Relaxed crystal structures

Pt3Bi2S2 (I213), relaxed in r2SCAN+rVV10:
{"group": "I2_13", "cell": {"a": 8.447}, "sites": [["Pt", "12b", 0.2906, 0, 0.25], ["Bi", "8a", 0.0075, 0.0075, 0.0075], ["S", "8a", 0.2742, 0.2742, 0.2742]]}

Pt3Bi2S2 (I213), relaxed in HSEsol:
{"group": "I2_13", "cell": {"a": 8.375}, "sites": [["Pt", "12b", 0.2893, 0, 0.25], ["Bi", "8a", 0.0083, 0.0083, 0.0083], ["S", "8a", 0.2745, 0.2745, 0.2745]]}

Bi3InS6 (P21/m), no spin, relaxed in r2SCAN+rVV10:
{"group": "P2_1/m", "cell": {"a": 9.774, "b": 3.972, "c": 13.064, "beta": 90}, "sites": [["Bi", "2e", 0.0116, 0.25, 0.3444], ["Bi", "2e", 0.526, 0.25, 0.1454], ["Bi", "2e", 0.6659, 0.25, 0.5468], ["In", "2e", 0.1561, 0.25, 0.9626], ["S", "2e", 0.1443, 0.25, 0.5258], ["S", "2e", 0.3055, 0.25, 0.7987], ["S", "2e", 0.4863, 0.25, 0.3689], ["S", "2e", 0.6668, 0.25, 0.9683], ["S", "2e", 0.8218, 0.25, 0.7174], ["S", "2e", 0.9869, 0.25, 0.113]]}

LiBi3S5 (C2/m), relaxed in r2SCAN+rVV10:
{"group": "C2/m", "cell": {"a": 13.009, "b": 3.985, "c": 16.626, "beta": 94.15}, "sites": [["Li", "2a", 0, 0, 0], ["Li", "2d", 0, 0.5, 0.5], ["Bi", "4i", 0.0234, 0, 0.2801], ["Bi", "4i", 0.2393, 0, 0.6059], ["Bi", "4i", 0.2797, 0, 0.1064], ["S", "4i", 0.0717, 0, 0.8649], ["S", "4i", 0.1291, 0, 0.4485], ["S", "4i", 0.3415, 0, 0.7564], ["S", "4i", 0.3546, 0, 0.9663], ["S", "4i", 0.3991, 0, 0.3534]]}
